Relaxed surfaces of Mg2Pd5Sn (Pbam)

Miller indices refer to the conventional cell with roughly a = 5.6 Å, b = 11.0 Å, c = 4.2 Å. A slab's termination, or an adsorbate's site, needn't be the most stable one. Unless it was free, the lattice is the bulk crystal's, which may come from another functional.

A (041) slab (16 Mg, 40 Pd and 8 Sn atoms), relaxed in r2SCAN:
64
Lattice="5.553 0 0 0 19.9147 0 0 0 21.4805" pbc="T T F"
Mg 3.766 2.183 7.161
Sn 0.037 4.809 7.172
Mg 4.563 12.141 7.161
Sn 2.74 14.766 7.172
Pd 4.503 7.247 7.309
Pd 3.827 17.205 7.309
Pd 2.782 4.762 7.383
Mg 1.79 7.364 7.379
Pd 0.388 9.71 7.389
Pd 5.548 14.719 7.383
Mg 0.987 17.321 7.379
Pd 2.388 19.668 7.389
Pd 1.09 2.373 7.481
Pd 3.169 9.768 7.452
Pd 1.687 12.331 7.481
Pd 5.161 19.725 7.452
Pd 4.493 3.733 9.461
Pd 0.426 6.208 9.533
Mg 4.582 8.669 9.495
Pd 3.837 13.69 9.461
Pd 2.351 16.166 9.533
Mg 3.747 18.627 9.495
Pd 2.791 1.313 9.605
Sn 5.545 1.297 9.607
Sn 2.784 11.255 9.607
Pd 5.539 11.271 9.605
Mg 1.806 3.876 9.739
Pd 3.191 6.294 9.652
Pd 1.683 8.799 9.707
Mg 0.97 13.833 9.739
Pd 5.139 16.252 9.652
Pd 1.094 18.756 9.707
Mg 4.583 5.159 11.742
Mg 3.747 15.116 11.742
Pd 4.459 0.236 11.774
Pd 0.414 2.74 11.828
Pd 3.87 10.193 11.774
Pd 2.362 12.697 11.828
Pd 3.202 2.826 11.948
Pd 0.014 7.721 11.876
Sn 2.769 7.737 11.873
Pd 5.127 12.783 11.948
Sn 0.008 17.695 11.873
Pd 2.762 17.679 11.876
Mg 1.806 0.365 11.985
Pd 1.716 5.302 12.02
Mg 0.971 10.323 11.985
Pd 1.06 15.259 12.02
Pd 3.866 6.661 14
Pd 2.384 9.224 14.028
Pd 4.463 16.619 14
Pd 0.392 19.181 14.028
Mg 4.566 1.671 14.101
Pd 0.005 4.273 14.097
Pd 5.165 9.281 14.092
Mg 3.763 11.628 14.101
Pd 2.771 14.23 14.097
Pd 3.165 19.239 14.092
Pd 1.726 1.787 14.172
Pd 1.05 11.745 14.172
Sn 2.813 4.225 14.309
Mg 0.99 6.851 14.32
Sn 5.516 14.183 14.309
Mg 1.787 16.809 14.32

A (041) slab with C added as an adsorbate (1 C, 16 Mg, 40 Pd and 8 Sn atoms), relaxed in r2SCAN with the first 32 atoms held:
65
Lattice="5.553 0 0 0 19.9147 0 0 0 21.4805" pbc="T T F"
Mg 3.766 2.183 5.911
Sn 0.037 4.809 5.922
Mg 4.563 12.141 5.911
Sn 2.74 14.766 5.922
Pd 2.782 4.762 6.133
Pd 4.503 7.247 6.059
Mg 1.79 7.364 6.129
Pd 0.388 9.71 6.139
Pd 5.548 14.719 6.133
Pd 3.827 17.205 6.059
Mg 0.987 17.321 6.129
Pd 2.388 19.668 6.139
Pd 1.09 2.373 6.231
Pd 3.169 9.768 6.202
Pd 1.687 12.331 6.231
Pd 5.161 19.725 6.202
Pd 4.493 3.733 8.211
Mg 4.582 8.669 8.245
Pd 3.837 13.69 8.211
Mg 3.747 18.627 8.245
Pd 0.426 6.208 8.283
Pd 2.351 16.166 8.283
Pd 2.791 1.313 8.355
Sn 5.545 1.297 8.357
Pd 3.191 6.294 8.402
Sn 2.784 11.255 8.357
Pd 5.539 11.271 8.355
Pd 5.139 16.252 8.402
Mg 1.806 3.876 8.489
Pd 1.683 8.799 8.457
Mg 0.97 13.833 8.489
Pd 1.094 18.756 8.457
Pd 4.453 0.238 10.528
Mg 4.572 5.158 10.474
Mg 3.751 15.122 10.487
Pd 0.404 2.738 10.583
Sn 2.758 7.721 10.618
Pd 5.552 7.752 10.644
Pd 3.862 10.178 10.555
Pd 2.372 12.703 10.582
Sn 0.003 17.695 10.618
Pd 2.76 17.678 10.624
Mg 1.799 0.364 10.734
Pd 3.193 2.826 10.71
Mg 0.985 10.35 10.686
Pd 5.133 12.78 10.702
Pd 1.706 5.299 10.782
Pd 1.057 15.257 10.781
Pd 4.459 16.617 12.743
Pd 5.469 4.28 12.828
Pd 2.77 14.248 12.842
Pd 0.377 19.173 12.778
Pd 3.146 19.234 12.846
Mg 4.529 1.656 12.861
Pd 1.684 1.768 12.93
Pd 3.824 6.731 12.908
Pd 2.392 9.188 12.944
Pd 1.057 11.708 12.914
Mg 3.753 11.676 12.861
Pd 5.198 9.303 12.978
Sn 2.752 4.194 13.082
Mg 0.965 6.778 13.082
Sn 5.529 14.181 13.078
Mg 1.778 16.819 13.077
C 3.851 8.4 13.926

A (041) slab with C added as an adsorbate (1 C, 16 Mg, 40 Pd and 8 Sn atoms), relaxed in r2SCAN with the first 32 atoms held:
65
Lattice="5.553 0 0 0 19.9147 0 0 0 21.4805" pbc="T T F"
Mg 3.766 2.183 5.911
Sn 0.037 4.809 5.922
Mg 4.563 12.141 5.911
Sn 2.74 14.766 5.922
Pd 2.782 4.762 6.133
Pd 4.503 7.247 6.059
Mg 1.79 7.364 6.129
Pd 0.388 9.71 6.139
Pd 5.548 14.719 6.133
Pd 3.827 17.205 6.059
Mg 0.987 17.321 6.129
Pd 2.388 19.668 6.139
Pd 1.09 2.373 6.231
Pd 3.169 9.768 6.202
Pd 1.687 12.331 6.231
Pd 5.161 19.725 6.202
Pd 4.493 3.733 8.211
Mg 4.582 8.669 8.245
Pd 3.837 13.69 8.211
Mg 3.747 18.627 8.245
Pd 0.426 6.208 8.283
Pd 2.351 16.166 8.283
Pd 2.791 1.313 8.355
Sn 5.545 1.297 8.357
Pd 3.191 6.294 8.402
Sn 2.784 11.255 8.357
Pd 5.539 11.271 8.355
Pd 5.139 16.252 8.402
Mg 1.806 3.876 8.489
Pd 1.683 8.799 8.457
Mg 0.97 13.833 8.489
Pd 1.094 18.756 8.457
Mg 4.537 5.188 10.483
Pd 3.872 10.189 10.523
Mg 3.779 15.093 10.477
Pd 4.51 0.229 10.556
Pd 0.338 2.771 10.576
Sn 2.749 7.742 10.609
Pd 5.549 7.73 10.623
Pd 2.374 12.676 10.58
Sn 0.043 17.683 10.636
Pd 2.79 17.666 10.618
Mg 1.852 0.406 10.742
Pd 3.143 2.85 10.718
Mg 0.972 10.319 10.726
Pd 5.141 12.769 10.711
Pd 1.672 5.318 10.776
Pd 1.099 15.238 10.766
Pd 4.565 16.51 12.724
Pd 5.465 4.36 12.832
Pd 3.847 6.748 12.762
Pd 2.394 9.228 12.779
Pd 5.179 9.29 12.849
Pd 2.857 14.175 12.835
Mg 4.344 1.68 12.895
Mg 3.802 11.604 12.867
Pd 1.095 11.699 12.935
Pd 3.378 18.985 12.902
Pd 0.549 19.24 12.869
Pd 1.488 2.027 12.952
Sn 2.763 4.352 13.118
Mg 0.971 6.897 13.086
Sn 0.052 14.108 13.086
Mg 1.842 16.678 13.061
C 2.135 0.337 13.489

A (041) slab with CH3 added as an adsorbate (1 C, 3 H, 16 Mg, 40 Pd and 8 Sn atoms), relaxed in r2SCAN with the first 32 atoms held:
68
Lattice="5.553 0 0 0 19.9147 0 0 0 21.4805" pbc="T T F"
Mg 3.766 2.183 5.911
Sn 0.037 4.809 5.922
Mg 4.563 12.141 5.911
Sn 2.74 14.766 5.922
Pd 2.782 4.762 6.133
Pd 4.503 7.247 6.059
Mg 1.79 7.364 6.129
Pd 0.388 9.71 6.139
Pd 5.548 14.719 6.133
Pd 3.827 17.205 6.059
Mg 0.987 17.321 6.129
Pd 2.388 19.668 6.139
Pd 1.09 2.373 6.231
Pd 3.169 9.768 6.202
Pd 1.687 12.331 6.231
Pd 5.161 19.725 6.202
Pd 4.493 3.733 8.211
Mg 4.582 8.669 8.245
Pd 3.837 13.69 8.211
Mg 3.747 18.627 8.245
Pd 0.426 6.208 8.283
Pd 2.351 16.166 8.283
Pd 2.791 1.313 8.355
Sn 5.545 1.297 8.357
Pd 3.191 6.294 8.402
Sn 2.784 11.255 8.357
Pd 5.539 11.271 8.355
Pd 5.139 16.252 8.402
Mg 1.806 3.876 8.489
Pd 1.683 8.799 8.457
Mg 0.97 13.833 8.489
Pd 1.094 18.756 8.457
Mg 4.581 5.167 10.486
Pd 3.877 10.198 10.524
Mg 3.756 15.116 10.485
Pd 4.464 0.223 10.563
Pd 0.407 2.747 10.572
Pd 0.016 7.728 10.625
Sn 2.772 7.744 10.62
Pd 2.372 12.702 10.577
Sn 0.012 17.706 10.621
Pd 2.781 17.687 10.611
Pd 3.196 2.834 10.694
Mg 0.977 10.329 10.734
Pd 5.136 12.79 10.7
Mg 1.803 0.37 10.754
Pd 1.716 5.31 10.768
Pd 1.072 15.271 10.779
Pd 3.872 6.676 12.748
Pd 4.465 16.589 12.712
Mg 4.556 1.692 12.828
Pd 0.001 4.29 12.84
Pd 2.389 9.231 12.777
Pd 5.171 9.29 12.843
Pd 2.776 14.239 12.845
Pd 0.374 19.202 12.832
Pd 1.714 1.834 12.921
Mg 3.771 11.637 12.851
Pd 1.059 11.745 12.922
Pd 3.142 19.265 12.894
Sn 2.813 4.247 13.061
Mg 0.994 6.865 13.065
Sn 5.529 14.181 13.065
Mg 1.79 16.842 13.051
C 1.69 18.693 14.64
H 2.601 19.156 15.05
H 1.661 17.685 15.085
H 0.858 19.23 15.112

A (041) slab (16 Mg, 40 Pd and 8 Sn atoms), relaxed in HSE06+D4 with the first 32 atoms held:
64
Lattice="5.553 0 0 0 19.9147 0 0 0 21.4805" pbc="T T F"
Mg 3.766 2.183 5.911
Sn 0.037 4.809 5.922
Mg 4.563 12.141 5.911
Sn 2.74 14.766 5.922
Pd 2.782 4.762 6.133
Pd 4.503 7.247 6.059
Mg 1.79 7.364 6.129
Pd 0.388 9.71 6.139
Pd 5.548 14.719 6.133
Pd 3.827 17.205 6.059
Mg 0.987 17.321 6.129
Pd 2.388 19.668 6.139
Pd 1.09 2.373 6.231
Pd 3.169 9.768 6.202
Pd 1.687 12.331 6.231
Pd 5.161 19.725 6.202
Pd 4.493 3.733 8.211
Mg 4.582 8.669 8.245
Pd 3.837 13.69 8.211
Mg 3.747 18.627 8.245
Pd 0.426 6.208 8.283
Pd 2.351 16.166 8.283
Pd 2.791 1.313 8.355
Sn 5.545 1.297 8.357
Pd 3.191 6.294 8.402
Sn 2.784 11.255 8.357
Pd 5.539 11.271 8.355
Pd 5.139 16.252 8.402
Mg 1.806 3.876 8.489
Pd 1.683 8.799 8.457
Mg 0.97 13.833 8.489
Pd 1.094 18.756 8.457
Pd 4.465 0.237 10.498
Pd 0.424 2.75 10.545
Mg 4.593 5.175 10.457
Pd 3.865 10.195 10.498
Pd 2.352 12.707 10.545
Mg 3.737 15.132 10.457
Pd 0.012 7.738 10.6
Sn 2.769 7.751 10.587
Sn 0.007 17.709 10.587
Pd 2.764 17.696 10.6
Mg 1.823 0.384 10.718
Pd 3.215 2.849 10.66
Pd 1.708 5.332 10.727
Mg 0.954 10.341 10.718
Pd 5.115 12.806 10.66
Pd 1.068 15.29 10.727
Pd 3.84 6.674 12.707
Pd 2.362 9.225 12.727
Pd 4.489 16.631 12.707
Pd 0.414 19.183 12.727
Mg 4.58 1.69 12.771
Pd 5.538 4.294 12.806
Pd 5.136 9.303 12.811
Mg 3.75 11.647 12.771
Pd 2.791 14.251 12.806
Pd 3.193 19.26 12.811
Pd 1.744 1.816 12.884
Pd 1.033 11.774 12.884
Sn 2.797 4.248 12.959
Mg 0.955 6.867 12.995
Sn 5.532 14.205 12.959
Mg 1.821 16.825 12.995

A (041) slab with CH3 added as an adsorbate (1 C, 3 H, 16 Mg, 40 Pd and 8 Sn atoms), relaxed in HSE06+D4 with the first 32 atoms held:
68
Lattice="5.553 0 0 0 19.9147 0 0 0 21.4805" pbc="T T F"
Mg 3.766 2.183 5.911
Sn 0.037 4.809 5.922
Mg 4.563 12.141 5.911
Sn 2.74 14.766 5.922
Pd 2.782 4.762 6.133
Pd 4.503 7.247 6.059
Mg 1.79 7.364 6.129
Pd 0.388 9.71 6.139
Pd 5.548 14.719 6.133
Pd 3.827 17.205 6.059
Mg 0.987 17.321 6.129
Pd 2.388 19.668 6.139
Pd 1.09 2.373 6.231
Pd 3.169 9.768 6.202
Pd 1.687 12.331 6.231
Pd 5.161 19.725 6.202
Pd 4.493 3.733 8.211
Mg 4.582 8.669 8.245
Pd 3.837 13.69 8.211
Mg 3.747 18.627 8.245
Pd 0.426 6.208 8.283
Pd 2.351 16.166 8.283
Pd 2.791 1.313 8.355
Sn 5.545 1.297 8.357
Pd 3.191 6.294 8.402
Sn 2.784 11.255 8.357
Pd 5.539 11.271 8.355
Pd 5.139 16.252 8.402
Mg 1.806 3.876 8.489
Pd 1.683 8.799 8.457
Mg 0.97 13.833 8.489
Pd 1.094 18.756 8.457
Pd 4.484 0.219 10.53
Pd 0.428 2.75 10.538
Mg 4.594 5.174 10.454
Pd 3.862 10.191 10.495
Pd 2.355 12.706 10.543
Mg 3.745 15.129 10.458
Pd 0.008 7.74 10.601
Sn 2.765 7.752 10.588
Sn 0.014 17.717 10.588
Pd 2.792 17.698 10.583
Mg 1.829 0.382 10.729
Pd 3.219 2.845 10.661
Pd 1.711 5.333 10.727
Mg 0.953 10.342 10.722
Pd 5.119 12.805 10.665
Pd 1.078 15.299 10.738
Pd 3.834 6.671 12.706
Pd 2.359 9.225 12.731
Pd 4.499 16.602 12.681
Mg 4.582 1.689 12.76
Pd 5.535 4.292 12.804
Pd 5.134 9.303 12.817
Mg 3.747 11.652 12.771
Pd 2.788 14.256 12.808
Pd 0.408 19.2 12.781
Pd 1.74 1.837 12.889
Pd 1.031 11.766 12.894
Pd 3.169 19.282 12.857
Sn 2.796 4.247 12.962
Mg 0.951 6.87 12.994
Sn 5.544 14.2 12.966
Mg 1.828 16.867 12.996
C 1.722 18.715 14.57
H 1.686 17.711 15.022
H 2.652 19.165 14.964
H 0.91 19.266 15.06
